Relaxed point defects in SrGeSe2 (P21/c)

Each is one defect in a periodic cell, named by the atoms that it adds and removes. Nearby atoms may have rearranged, and its site needn't be the most stable one. Unless it was free, the lattice is the bulk crystal's, which may come from another functional.

Se in place of one Sr atom (Ge16Se33Sr15, charge +2), loosely relaxed in r2SCAN:
64
Lattice="-0.5755 0 12.3418 11.9008 0 6.0155 -0.2878 12.1448 6.1709" pbc="T T T"
Sr 0.149 1.52 1.526
Se 6.252 1.484 4.62
Se 0.552 1.529 4.687
Sr 0.163 4.623 4.703
Ge 3.041 1.74 4.985
Se 3.216 4.235 5.174
Se 2.413 8.111 7.025
Sr 5.386 7.337 7.57
Ge 2.318 10.534 7.612
Sr 6.126 1.413 7.747
Sr -0.03 1.547 7.748
Ge 8.951 4.134 7.677
Ge 2.898 4.473 7.723
Se 6.478 4.484 7.721
Se 0.372 4.644 7.781
Se 3.035 1.998 8.082
Se 9.118 1.777 8.476
Se 2.221 10.165 10.109
Se 8.436 10.915 10.18
Se 4.999 7.557 10.6
Se 10.942 7.618 10.596
Ge 2.44 7.682 10.643
Ge 2.747 1.571 10.68
Ge 8.547 8.242 10.678
Sr 5.23 10.652 10.664
Se 6.253 1.431 10.834
Se 0.211 1.461 10.824
Sr -0.124 4.558 10.841
Sr 5.935 4.474 10.868
Ge 8.724 1.62 11.013
Se 2.887 4.025 11.347
Se 8.969 4.136 11.371
Se 8.185 8.076 13.136
Se 2.085 8.006 13.157
Se 4.553 1.226 13.359
Sr 5.104 7.544 13.729
Sr 11.213 7.568 13.725
Ge 2.295 10.474 13.729
Se 4.829 10.638 13.719
Se 10.903 10.67 13.68
Ge 8.377 10.529 13.777
Ge 2.602 4.433 13.851
Ge 8.568 4.411 13.892
Se 6.101 4.628 13.914
Se 0.066 4.593 13.96
Se 8.662 1.838 14.201
Se 2.629 1.941 14.627
Se 2.009 10.177 16.261
Se 8.059 10.16 16.295
Ge 7.955 1.431 16.418
Se 4.679 7.539 16.84
Se 10.703 7.519 16.796
Ge 2.155 7.73 16.828
Sr 5.007 10.645 16.824
Sr 11.095 10.68 16.776
Sr 5.778 4.594 16.933
Ge 8.187 7.73 16.96
Se 8.87 3.355 17.609
Se 7.845 8.179 19.477
Ge 8.177 10.742 19.807
Se 10.678 10.69 19.84
Sr 10.905 7.577 19.853
Se 4.317 10.968 19.884
Sr 10.961 10.677 22.956

Se in place of one Sr atom (Ge16Se33Sr15, charge +4), relaxed in r2SCAN:
64
Lattice="-0.5755 0 12.3418 11.9008 0 6.0155 -0.2878 12.1448 6.1709" pbc="T T T"
Sr -0.058 1.503 1.453
Se 6.504 1.55 4.114
Se 0.559 1.535 4.568
Sr 0.258 4.623 4.675
Ge 3.023 1.706 4.843
Se 3.304 4.158 5.21
Se 2.568 8.324 7.125
Sr 5.516 7.435 7.641
Sr 0.104 1.441 7.663
Sr 6.121 1.454 7.727
Ge 2.864 4.455 7.746
Se 0.345 4.567 7.745
Se 6.457 4.484 7.766
Ge 2.265 10.721 7.793
Ge 8.899 4.04 7.9
Se 3.08 1.967 8.209
Se 9.02 1.626 8.94
Se 8.39 10.453 10.118
Se 2.223 10.278 10.259
Se 11.085 7.548 10.597
Se 0.087 1.418 10.749
Ge 2.593 1.681 10.739
Se 4.989 7.646 10.657
Ge 2.435 7.766 10.66
Ge 8.595 7.826 10.698
Sr 5.25 10.655 10.72
Sr -0.477 4.459 10.78
Sr 5.59 4.673 10.802
Se 5.94 1.631 10.906
Ge 8.204 2.254 11.127
Se 2.594 4.202 11.208
Se 8.735 4.616 11.17
Se 8.304 7.899 13.207
Se 2.168 7.992 13.211
Se 8.825 1.85 13.443
Se 10.923 10.645 13.647
Ge 8.479 4.481 13.746
Ge 2.531 4.72 13.664
Sr 11.39 7.571 13.717
Ge 8.39 10.364 13.747
Sr 5.203 7.595 13.8
Ge 2.32 10.478 13.773
Se 4.867 10.696 13.754
Se 0.052 4.53 13.917
Se 6.013 4.545 13.901
Se 4.942 1.35 14.124
Se 2.744 2.088 14.507
Ge 8.377 1.034 16.09
Se 8.052 10.075 16.274
Se 2.051 10.245 16.3
Sr 11.068 10.643 16.743
Se 10.752 7.495 16.765
Se 4.736 7.597 16.909
Ge 8.247 7.648 16.903
Ge 2.214 7.827 16.947
Sr 5.048 10.682 16.857
Sr 5.93 4.719 16.977
Se 8.679 2.883 17.928
Se 7.964 7.975 19.434
Sr 11.022 7.561 19.841
Ge 8.159 10.489 19.806
Se 10.663 10.645 19.812
Se 4.309 11.06 19.953
Sr 10.93 10.58 22.908

Se in place of one Sr atom (Ge16Se33Sr15, charge -2), loosely relaxed in r2SCAN:
64
Lattice="-0.5755 0 12.3418 11.9008 0 6.0155 -0.2878 12.1448 6.1709" pbc="T T T"
Sr 0.317 1.466 1.623
Ge 2.95 1.641 4.647
Se 0.389 1.472 4.713
Se 6.624 1.521 4.717
Sr 0.062 4.567 4.682
Se 3.116 4.118 5.216
Se 2.245 7.944 6.958
Sr 5.304 7.477 7.517
Ge 2.547 10.422 7.51
Sr 6.077 1.475 7.667
Ge 2.839 4.431 7.745
Se 6.364 4.561 7.713
Sr -0.039 1.481 7.774
Ge 8.912 4.438 7.796
Se 0.316 4.602 7.785
Se 9.122 1.926 7.91
Se 2.98 1.967 8.285
Se 8.278 10.267 10.001
Se 2.163 10.176 10.059
Sr 5.201 10.812 10.516
Se 10.929 7.547 10.56
Se 4.904 7.583 10.598
Ge 2.383 7.724 10.617
Ge 8.385 7.819 10.558
Se 6.062 1.439 10.686
Ge 2.716 1.615 10.821
Sr 5.92 4.503 10.814
Se 0.157 1.455 10.883
Sr -0.157 4.57 10.876
Ge 8.487 1.421 11.144
Se 8.937 3.949 11.362
Se 2.859 4.071 11.429
Se 2.009 8.025 13.147
Se 8.053 8.22 13.071
Se 7.871 1.043 13.643
Ge 8.627 4.863 13.693
Sr 11.034 7.517 13.653
Sr 5.037 7.602 13.688
Ge 2.2 10.488 13.719
Se 4.719 10.675 13.673
Se 10.824 10.671 13.671
Se 6.18 4.769 13.842
Ge 8.285 10.634 13.783
Ge 2.581 4.315 13.974
Se 0.031 4.567 13.976
Se 2.771 1.891 14.514
Se 9.162 2.668 14.78
Se 1.866 10.155 16.245
Se 7.975 10.167 16.285
Se 10.725 7.547 16.726
Se 4.581 7.53 16.765
Ge 8.165 7.644 16.773
Ge 2.055 7.679 16.781
Sr 11.01 10.649 16.755
Sr 4.884 10.675 16.831
Sr 5.653 4.52 16.866
Ge 8.476 1.767 17.541
Se 8.662 4.298 17.61
Se 7.856 7.775 19.259
Sr 10.846 7.501 19.825
Se 4.442 10.532 19.838
Ge 8.009 10.454 19.797
Se 10.548 10.627 19.828
Sr 10.722 10.653 22.934

Se in place of one Sr atom (Ge16Se33Sr15, charge -4), loosely relaxed in r2SCAN:
64
Lattice="-0.5755 0 12.3418 11.9008 0 6.0155 -0.2878 12.1448 6.1709" pbc="T T T"
Sr 0.552 1.514 1.676
Se 6.526 1.426 4.646
Se 0.545 1.518 4.788
Ge 3.085 1.795 4.801
Sr 0.109 4.588 4.82
Se 3.133 4.295 5.355
Se 2.365 7.95 7.023
Ge 8.927 4.418 7.604
Sr 5.38 7.413 7.569
Ge 2.691 10.457 7.603
Sr 6.233 1.365 7.658
Sr -0.112 1.523 7.847
Se 3.012 1.683 7.821
Se 6.375 4.456 7.762
Ge 2.867 4.162 7.891
Se 0.307 4.584 7.898
Se 9.328 1.984 8.054
Se 2.25 10.24 10.117
Se 8.364 10.206 10.182
Ge 2.281 2.547 10.358
Se 6.758 1.238 10.626
Ge 9.129 1.587 10.593
Se 5.031 7.542 10.619
Sr 5.248 10.716 10.584
Se 11.05 7.582 10.705
Ge 2.499 7.672 10.671
Ge 8.499 7.736 10.734
Se -0.166 1.486 10.956
Sr 5.63 3.999 10.989
Sr -0.193 4.579 10.987
Se 8.944 4.074 11.218
Se 3.75 1.301 11.597
Se 2.76 4.864 11.872
Se 2.074 8.068 13.176
Se 8.201 8.065 13.271
Sr 5.056 7.456 13.686
Se 4.818 10.573 13.731
Ge 8.672 4.371 13.793
Sr 11.239 7.544 13.799
Ge 2.274 10.506 13.763
Se 10.932 10.661 13.785
Se 6.194 4.673 13.878
Ge 8.384 10.51 13.868
Se -0.103 4.648 14.138
Se 8.725 1.943 14.295
Ge 2.475 4.664 14.337
Se 2.852 2.247 14.68
Se 1.912 10.068 16.268
Se 8.07 10.142 16.381
Ge 8.475 1.65 16.817
Sr 5.547 4.403 16.845
Se 4.696 7.541 16.804
Ge 2.166 7.603 16.842
Se 10.807 7.582 16.864
Ge 8.253 7.687 16.886
Sr 11.108 10.735 16.862
Sr 4.901 10.787 16.882
Se 8.605 4.166 17.39
Se 7.922 7.976 19.427
Se 4.592 10.471 19.916
Se 10.605 10.665 19.929
Sr 10.953 7.596 19.964
Ge 8.03 10.489 19.969
Sr 10.815 10.672 23.041

Se in place of one Sr atom (Ge16Se33Sr15, charge +3, atomic moments summing to 0.6 μB), loosely relaxed in r2SCAN:
64
Lattice="-0.5755 0 12.3418 11.9008 0 6.0155 -0.2878 12.1448 6.1709" pbc="T T T"
Sr 0.016 1.566 1.559
Se 6.237 1.494 4.522
Se 0.506 1.543 4.702
Sr 0.17 4.643 4.748
Ge 2.993 1.706 4.866
Se 3.227 4.182 5.226
Se 2.441 8.099 7.001
Sr 5.412 7.324 7.534
Ge 2.296 10.517 7.594
Sr 6.089 1.403 7.673
Ge 8.929 4.063 7.724
Se 6.474 4.46 7.693
Sr -0.046 1.539 7.766
Ge 2.886 4.474 7.766
Se 0.375 4.627 7.827
Se 3.035 1.971 8.255
Se 9.024 1.708 8.557
Se 2.249 10.178 10.085
Se 8.465 10.924 10.197
Se 5.02 7.564 10.56
Se 10.963 7.618 10.623
Ge 2.464 7.694 10.622
Sr 5.26 10.653 10.597
Ge 8.565 8.209 10.72
Se 6.177 1.439 10.812
Ge 2.69 1.811 10.752
Sr 5.967 4.507 10.84
Se 0.273 1.484 10.888
Sr -0.193 4.594 10.874
Ge 8.67 1.61 11.087
Se 8.972 4.125 11.385
Se 2.869 4.174 11.395
Se 4.453 1.245 13.136
Se 2.106 7.991 13.136
Se 8.221 8.04 13.173
Sr 5.13 7.536 13.688
Sr 11.254 7.579 13.749
Ge 2.33 10.462 13.691
Se 4.864 10.623 13.652
Se 10.939 10.68 13.685
Ge 8.405 10.505 13.782
Ge 8.558 4.406 13.904
Se 6.096 4.605 13.887
Ge 2.538 4.458 13.959
Se 0.026 4.621 13.998
Se 8.671 1.819 14.2
Se 2.526 1.917 14.535
Se 2.062 10.226 16.236
Se 8.106 10.159 16.303
Ge 7.948 1.368 16.399
Se 4.687 7.516 16.803
Se 10.716 7.53 16.819
Ge 2.167 7.769 16.796
Sr 5.072 10.594 16.755
Sr 11.131 10.669 16.79
Sr 5.808 4.594 16.906
Ge 8.202 7.73 16.977
Se 8.926 3.184 17.691
Se 7.856 8.184 19.495
Ge 8.195 10.745 19.814
Se 4.315 11.035 19.789
Sr 10.918 7.605 19.879
Se 10.698 10.701 19.861
Sr 11.009 10.659 22.976

Se in place of one Sr atom (Ge16Se33Sr15, charge +1, atomic moments summing to 0.6 μB), relaxed in r2SCAN:
64
Lattice="-0.5755 0 12.3418 11.9008 0 6.0155 -0.2878 12.1448 6.1709" pbc="T T T"
Sr 0.211 1.463 1.537
Se 0.58 1.483 4.681
Se 6.505 1.509 4.713
Sr 0.144 4.595 4.671
Ge 3.064 1.68 4.975
Se 3.187 4.171 5.21
Se 2.43 8.141 7.067
Sr 5.427 7.407 7.613
Sr -0.105 1.531 7.736
Ge 2.858 4.466 7.744
Ge 2.296 10.557 7.653
Sr 6.119 1.452 7.756
Ge 8.934 4.375 7.774
Se 6.425 4.538 7.761
Se 0.339 4.625 7.762
Se 2.991 1.986 8.16
Se 9.145 1.918 8.285
Se 8.329 10.224 10.043
Se 2.226 10.198 10.152
Se 4.963 7.585 10.638
Se 11.055 7.556 10.57
Ge 8.512 7.752 10.571
Ge 2.679 1.59 10.711
Ge 2.428 7.712 10.662
Sr 5.291 10.705 10.686
Se 6.327 1.438 10.799
Se 0.123 1.483 10.825
Ge 8.794 1.579 10.822
Sr -0.096 4.602 10.827
Sr 5.979 4.513 10.879
Se 2.905 4.047 11.344
Se 8.998 4.062 11.37
Se 8.196 8.015 13.11
Se 2.108 7.994 13.193
Se 4.655 1.219 13.479
Sr 11.206 7.559 13.674
Ge 8.341 10.455 13.719
Se 4.795 10.663 13.733
Se 10.889 10.653 13.66
Ge 2.614 4.468 13.829
Sr 5.149 7.58 13.759
Ge 2.261 10.469 13.766
Ge 8.559 4.443 13.873
Se 0.094 4.555 13.939
Se 6.071 4.623 13.909
Se 8.688 1.932 14.369
Se 2.685 1.945 14.637
Se 8.026 10.12 16.236
Se 1.957 10.207 16.3
Ge 8.269 1.855 16.729
Se 10.742 7.54 16.755
Ge 8.209 7.668 16.806
Sr 4.99 10.687 16.823
Sr 11.047 10.666 16.767
Sr 5.674 4.612 16.946
Se 4.663 7.589 16.87
Ge 2.135 7.764 16.861
Se 8.736 4.111 17.54
Se 7.884 8.016 19.324
Sr 10.924 7.55 19.84
Ge 8.081 10.521 19.849
Se 10.62 10.658 19.822
Se 4.294 10.942 19.892
Sr 10.79 10.639 22.904

Se in place of one Sr atom (Ge16Se33Sr15, charge -1, atomic moments summing to 0.6 μB), loosely relaxed in r2SCAN:
64
Lattice="-0.5755 0 12.3418 11.9008 0 6.0155 -0.2878 12.1448 6.1709" pbc="T T T"
Sr 0.317 1.485 1.645
Se 0.391 1.471 4.731
Se 6.62 1.508 4.673
Ge 2.95 1.644 4.666
Sr 0.057 4.56 4.708
Se 3.105 4.121 5.249
Se 2.245 7.969 6.912
Sr 5.26 7.486 7.496
Ge 2.559 10.448 7.481
Sr 6.073 1.492 7.622
Ge 8.923 4.451 7.716
Se 6.384 4.594 7.67
Sr 0.093 1.481 7.793
Ge 2.825 4.451 7.771
Se 0.289 4.589 7.82
Se 9.119 1.968 7.972
Se 3.036 2.001 8.344
Se 2.16 10.177 10.021
Se 8.302 10.279 10.087
Sr 5.173 10.813 10.491
Se 6.062 1.452 10.627
Se 4.908 7.59 10.582
Se 10.943 7.556 10.589
Ge 2.386 7.723 10.585
Ge 8.416 7.787 10.599
Sr 5.906 4.517 10.777
Se 0.156 1.486 10.898
Ge 2.711 1.64 10.876
Sr -0.141 4.6 10.911
Ge 8.492 1.431 10.997
Se 8.917 3.946 11.35
Se 2.863 4.095 11.465
Se 2.004 8.042 13.109
Se 8.092 8.154 13.113
Se 7.649 0.947 13.522
Se 4.719 10.67 13.639
Ge 8.592 4.688 13.749
Sr 11.094 7.537 13.689
Sr 5.034 7.575 13.666
Ge 2.208 10.499 13.688
Se 10.827 10.68 13.706
Se 6.15 4.7 13.823
Ge 8.297 10.6 13.79
Ge 2.579 4.333 14.005
Se 0.026 4.579 14.003
Se 2.774 1.906 14.539
Se 9.097 2.341 14.73
Se 1.866 10.159 16.206
Se 7.98 10.198 16.312
Se 4.587 7.535 16.74
Ge 2.062 7.677 16.74
Sr 5.613 4.511 16.841
Se 10.704 7.568 16.767
Ge 8.163 7.707 16.783
Sr 4.862 10.677 16.79
Sr 11.033 10.661 16.777
Ge 8.458 1.733 17.487
Se 8.656 4.26 17.516
Se 7.831 7.97 19.295
Se 4.459 10.542 19.81
Sr 10.867 7.501 19.864
Se 10.551 10.678 19.878
Ge 8.091 10.474 19.966
Sr 10.78 10.666 23.001

Se in place of one Sr atom (Ge16Se33Sr15, charge -3, atomic moments summing to 0.6 μB), loosely relaxed in r2SCAN:
64
Lattice="-0.5755 0 12.3418 11.9008 0 6.0155 -0.2878 12.1448 6.1709" pbc="T T T"
Sr 0.61 1.496 1.672
Se 6.548 1.404 4.651
Se 0.519 1.54 4.784
Sr 0.044 4.601 4.793
Ge 3.042 1.852 4.909
Se 3.063 4.356 5.37
Se 2.381 7.97 7.006
Ge 8.911 4.405 7.637
Sr 5.386 7.378 7.581
Ge 2.746 10.481 7.574
Sr 6.274 1.38 7.666
Sr -0.181 1.546 7.789
Se 6.369 4.452 7.762
Ge 2.828 4.413 7.863
Se 0.274 4.612 7.909
Se 3.007 1.898 8.031
Se 9.357 1.969 8.064
Se 8.397 10.221 10.149
Se 2.303 10.272 10.136
Ge 2.309 2.268 10.526
Se 6.664 1.244 10.646
Ge 9.044 1.603 10.594
Se 5.014 7.505 10.645
Ge 2.489 7.768 10.63
Sr 5.316 10.667 10.61
Se 11.069 7.575 10.672
Ge 8.517 7.759 10.701
Se -0.132 1.529 10.903
Sr 5.693 4.063 10.955
Sr -0.328 4.624 10.961
Se 8.91 4.091 11.24
Se 2.678 4.59 11.661
Se 3.658 0.993 11.851
Se 2.105 8.05 13.163
Se 8.227 8.081 13.238
Sr 5.12 7.523 13.721
Se 4.835 10.617 13.744
Ge 8.613 4.372 13.801
Sr 11.257 7.587 13.767
Ge 2.3 10.492 13.77
Ge 8.412 10.535 13.824
Se 10.966 10.691 13.758
Se 6.13 4.678 13.868
Se -0.086 4.623 14.094
Ge 2.479 4.615 14.201
Se 8.684 1.941 14.31
Se 2.908 2.246 14.802
Se 1.936 10.061 16.266
Se 8.106 10.156 16.338
Ge 8.461 1.656 16.826
Sr 5.499 4.379 16.833
Se 4.705 7.497 16.813
Ge 2.164 7.611 16.821
Se 10.825 7.614 16.839
Sr 11.127 10.735 16.841
Ge 8.269 7.697 16.859
Sr 4.952 10.704 16.901
Se 8.543 4.176 17.421
Se 7.943 7.964 19.401
Sr 10.979 7.606 19.942
Ge 8.059 10.478 19.935
Se 10.633 10.677 19.906
Se 4.64 10.417 19.954
Sr 10.836 10.658 23.013

Se in place of one Ge atom (Ge15Se33Sr16, charge +2), relaxed in r2SCAN:
64
Lattice="-0.5755 0 12.3418 11.9008 0 6.0155 -0.2878 12.1448 6.1709" pbc="T T T"
Sr 0.379 1.364 1.806
Se 2.875 1.699 4.222
Se 6.594 1.485 4.596
Sr 0.163 4.614 4.729
Se 3.188 3.904 5.211
Se 2.336 8.075 7.071
Sr 6.124 1.446 7.643
Ge 8.872 4.625 7.566
Sr 5.383 7.598 7.574
Ge 2.513 10.54 7.6
Ge 2.797 4.307 7.749
Se 6.359 4.601 7.691
Se 0.324 4.474 7.818
Sr 0.093 1.335 7.905
Se 9.148 2.12 8.023
Se 3.109 1.922 8.444
Se 8.314 10.21 10.049
Se 2.201 10.292 10.142
Ge 8.951 2.177 10.411
Se 11.024 7.531 10.594
Se 4.907 7.579 10.638
Ge 8.482 7.753 10.571
Ge 2.38 7.795 10.661
Sr 5.256 10.662 10.658
Se 6.706 1.42 10.801
Sr 5.899 4.643 10.764
Se 11.164 1.433 10.891
Sr -0.178 4.514 10.906
Se 0.226 1.436 11.019
Ge 2.716 1.675 10.99
Se 8.963 4.39 11.274
Se 2.865 4.187 11.45
Se 8.15 8.027 13.1
Se 2.05 8.006 13.204
Sr 11.172 7.52 13.686
Sr 5.104 7.565 13.744
Ge 8.327 10.477 13.703
Se 10.859 10.627 13.724
Se 4.763 10.666 13.736
Ge 2.235 10.469 13.774
Sr 6.056 1.387 13.876
Se 6.132 4.529 13.857
Ge 8.631 4.47 13.922
Ge 2.508 4.575 13.943
Se 0.015 4.506 14.024
Se 2.907 2.021 14.274
Se 8.972 2.022 14.42
Se 8.012 10.102 16.208
Se 1.939 10.173 16.296
Se 10.703 7.433 16.755
Se 4.593 7.506 16.822
Ge 8.165 7.649 16.768
Sr 11.006 10.444 16.82
Sr 4.989 10.589 16.829
Ge 8.54 1.67 16.932
Sr 5.682 4.589 16.927
Ge 2.068 7.728 16.89
Se 8.663 4.176 17.431
Se 7.86 8.034 19.284
Sr 10.873 7.499 19.875
Ge 8.082 10.498 19.88
Se 10.608 10.582 19.904
Se 4.475 10.703 19.89
Sr 10.768 10.606 23.004

Se in place of one Ge atom (Ge15Se33Sr16, charge +1, atomic moments summing to 0.6 μB), loosely relaxed in r2SCAN:
64
Lattice="-0.5755 0 12.3418 11.9008 0 6.0155 -0.2878 12.1448 6.1709" pbc="T T T"
Sr 0.349 1.375 1.837
Se 2.987 2.867 4.231
Se 6.531 1.376 4.54
Sr 0.181 4.485 4.812
Se 3.061 4.744 5.764
Se 2.422 8 6.99
Ge 8.827 4.55 7.464
Sr 5.437 7.503 7.478
Sr 6.026 1.437 7.582
Se 6.325 4.53 7.645
Ge 2.619 10.465 7.551
Sr 0.038 1.359 7.912
Se 9.087 2.015 7.941
Se 0.15 4.45 7.974
Ge 2.641 4.43 8.305
Se 3.044 1.96 8.471
Se 8.458 10.214 10.136
Se 2.328 10.306 10.107
Ge 8.903 2.148 10.327
Se 4.986 7.513 10.571
Ge 8.586 7.744 10.632
Ge 2.438 7.805 10.629
Sr 5.373 10.552 10.6
Se 6.663 1.368 10.741
Sr 5.731 4.509 10.689
Se 11.129 7.475 10.658
Se 11.104 1.401 10.889
Se 0.072 1.431 11.031
Sr -0.403 4.477 10.994
Ge 2.493 1.95 11.112
Se 8.874 4.363 11.169
Se 2.656 4.391 11.284
Se 2.136 8.013 13.179
Se 8.249 7.978 13.178
Sr 5.17 7.517 13.666
Se 4.866 10.627 13.676
Sr 5.915 1.361 13.822
Se 2.796 1.747 13.76
Ge 8.517 4.393 13.841
Se 6.006 4.468 13.786
Sr 11.28 7.499 13.751
Ge 8.431 10.439 13.769
Ge 2.329 10.483 13.753
Se 10.973 10.589 13.77
Ge 2.469 4.229 14.106
Se -0.07 4.459 14.076
Se 8.857 1.94 14.321
Se 8.158 10.151 16.296
Se 2.071 10.304 16.285
Se 4.738 7.521 16.718
Se 10.801 7.447 16.826
Ge 8.255 7.678 16.819
Ge 2.194 7.795 16.775
Sr 5.118 10.542 16.767
Ge 8.472 1.674 16.851
Sr 5.288 4.401 16.856
Sr 11.159 10.433 16.876
Se 8.416 4.197 17.285
Se 7.957 7.971 19.365
Se 4.59 10.597 19.834
Sr 10.997 7.479 19.942
Ge 8.163 10.444 19.944
Se 10.701 10.556 19.956
Sr 10.921 10.527 23.055

Sr in place of one Se atom (Ge16Se31Sr17, charge +2), relaxed in r2SCAN:
64
Lattice="-0.5755 0 12.3418 11.9008 0 6.0155 -0.2878 12.1448 6.1709" pbc="T T T"
Sr 3.289 1.76 4.02
Se 0.381 1.469 4.436
Se 6.37 1.575 4.498
Sr 0.132 4.571 4.546
Se 3.177 4.471 5.197
Ge 3.035 0.022 6.661
Se 2.37 8.147 7.121
Sr 11.813 1.482 7.385
Sr 0.018 1.549 7.561
Sr 6.096 1.59 7.644
Se 0.313 4.63 7.643
Ge 2.824 4.635 7.633
Sr 5.441 7.703 7.58
Ge 8.875 4.52 7.706
Se 6.364 4.698 7.702
Ge 2.476 10.537 7.848
Se 9.011 2.041 8.243
Se 3.059 2.031 8.318
Se 8.352 10.182 9.821
Se 11.102 7.574 10.392
Ge 8.584 7.694 10.367
Se 2.273 10.113 10.402
Se 0.113 1.494 10.716
Se 6.215 1.556 10.741
Ge 8.78 1.687 10.749
Sr -0.226 4.59 10.69
Ge 2.524 7.506 10.71
Se 5.017 7.549 10.656
Sr 5.425 10.589 10.725
Ge 2.632 1.642 10.84
Sr 5.943 4.615 10.774
Se 2.816 4.133 11.189
Se 8.968 4.157 11.354
Se 8.199 8.051 12.879
Se 2.288 7.106 13.329
Sr 11.182 7.555 13.505
Ge 8.356 10.512 13.502
Se 10.879 10.647 13.493
Ge 2.424 4.557 13.654
Se 4.677 10.782 13.72
Sr 6.14 1.487 13.766
Se -0.091 4.484 13.792
Sr 5.275 7.644 13.799
Se 6.081 4.58 13.88
Ge 8.625 4.554 13.851
Ge 1.726 10.102 13.94
Se 8.955 2.092 14.479
Se 7.968 10.192 16.003
Se 1.893 10.403 16.411
Se 10.758 7.598 16.583
Ge 8.234 7.742 16.585
Sr 11.013 10.698 16.57
Se 4.66 7.745 16.838
Ge 8.449 1.75 16.934
Ge 2.127 7.87 16.905
Sr 4.927 10.795 16.85
Sr 5.651 4.786 16.964
Se 8.641 4.17 17.516
Se 7.946 8.069 19.113
Sr 11.013 7.529 19.669
Ge 8.146 10.493 19.69
Se 10.743 10.674 19.664
Se 4.421 10.883 19.986
Sr 10.741 10.679 22.776

Sr in place of one Se atom (Ge16Se31Sr17, charge +3, atomic moments summing to 0.5 μB), relaxed in r2SCAN:
64
Lattice="-0.5755 0 12.3418 11.9008 0 6.0155 -0.2878 12.1448 6.1709" pbc="T T T"
Sr 3.234 1.651 4.172
Se 0.332 1.47 4.432
Se 6.33 1.567 4.528
Sr 0.097 4.554 4.534
Se 3.159 4.438 5.165
Se 2.394 8.06 7.149
Sr 11.834 1.495 7.387
Sr -0.07 1.579 7.521
Se 0.32 4.627 7.626
Ge 2.82 4.555 7.61
Sr 5.446 7.689 7.597
Sr 6.149 1.61 7.692
Ge 8.866 4.55 7.721
Se 6.368 4.706 7.714
Ge 2.555 10.503 7.688
Se 3.024 1.902 8.28
Se 9.047 2.094 8.295
Se 8.406 10.172 9.791
Se 2.331 10.256 10.278
Se 11.098 7.562 10.396
Ge 8.582 7.675 10.387
Ge 2.457 7.712 10.647
Se 0.095 1.489 10.692
Sr -0.217 4.585 10.666
Se 4.946 7.555 10.674
Sr 5.511 10.561 10.699
Ge 2.599 1.634 10.828
Se 6.206 1.553 10.758
Ge 8.769 1.707 10.795
Sr 5.945 4.624 10.792
Se 2.835 4.148 11.21
Se 8.964 4.174 11.393
Se 8.16 8.089 12.882
Ge 2.845 11.946 12.898
Se 2.106 7.64 13.289
Sr 11.158 7.546 13.497
Ge 8.4 10.554 13.495
Se 10.941 10.643 13.502
Ge 2.474 4.809 13.618
Se 4.879 10.813 13.716
Sr 6.073 1.521 13.773
Se 0.022 4.494 13.789
Sr 5.207 7.627 13.783
Ge 8.59 4.547 13.885
Se 6.057 4.602 13.9
Ge 1.543 10.075 14.023
Se 8.902 2.073 14.498
Se 8.006 10.229 15.991
Se 1.909 10.263 16.415
Ge 8.244 7.772 16.533
Se 10.764 7.591 16.573
Sr 11.036 10.694 16.558
Se 4.669 7.708 16.838
Sr 4.973 10.772 16.846
Ge 2.157 7.702 16.94
Ge 8.43 1.743 16.953
Sr 5.658 4.766 16.972
Se 8.651 4.164 17.546
Se 7.878 8.091 19.072
Sr 10.822 7.396 19.661
Ge 8.151 10.465 19.688
Se 10.902 10.602 19.68
Se 4.508 10.829 19.946
Sr 10.774 10.664 22.808

Sr in place of one Se atom (Ge16Se31Sr17, charge +1, atomic moments summing to 0.3 μB), relaxed in r2SCAN:
64
Lattice="-0.5755 0 12.3418 11.9008 0 6.0155 -0.2878 12.1448 6.1709" pbc="T T T"
Sr 0.024 1.517 1.467
Sr 3.137 1.583 4.23
Se 6.257 1.58 4.446
Se 0.207 1.526 4.552
Sr 0.087 4.602 4.589
Se 3.111 4.447 5.14
Se 2.493 7.977 7.101
Sr 5.536 7.677 7.496
Sr -0.073 1.608 7.648
Sr 6.049 1.614 7.606
Ge 8.887 4.468 7.589
Ge 2.801 4.666 7.578
Se 6.361 4.683 7.613
Se 0.273 4.653 7.693
Ge 2.596 10.523 7.661
Se 9.006 1.991 8.125
Se 2.987 1.913 8.383
Se 8.385 10.208 9.945
Se 2.339 10.255 10.199
Se 11.143 7.609 10.47
Ge 8.619 7.718 10.499
Ge 2.585 7.548 10.583
Se 5.098 7.586 10.56
Sr 5.417 10.612 10.635
Se 6.172 1.576 10.681
Ge 8.75 1.704 10.673
Sr 5.898 4.628 10.682
Se 0.027 1.528 10.779
Sr -0.233 4.628 10.756
Ge 2.571 1.598 10.97
Se 2.789 4.097 11.179
Se 8.915 4.187 11.249
Se 8.282 8.049 13.025
Ge 2.745 11.997 13.037
Se 2.334 7.128 13.109
Ge 2.456 4.521 13.637
Sr 11.299 7.603 13.583
Ge 8.44 10.526 13.608
Se 10.979 10.674 13.588
Sr 5.777 1.612 13.688
Sr 5.264 7.682 13.7
Se 4.858 10.8 13.683
Se -0.083 4.532 13.839
Ge 8.583 4.495 13.766
Se 6.041 4.665 13.789
Ge 1.493 10.049 14.11
Se 8.736 1.997 14.304
Se 8.075 10.242 16.133
Se 1.925 10.376 16.537
Se 10.831 7.629 16.661
Ge 8.298 7.78 16.682
Sr 11.103 10.711 16.654
Ge 8.362 1.736 16.795
Se 4.707 7.719 16.757
Sr 4.995 10.777 16.772
Sr 5.563 4.742 16.87
Ge 2.157 7.81 16.897
Se 8.582 4.162 17.379
Se 8.049 8.039 19.233
Sr 11.158 7.597 19.748
Ge 8.103 10.471 19.798
Se 10.745 10.759 19.762
Se 4.582 10.794 19.874
Sr 10.769 10.704 22.879
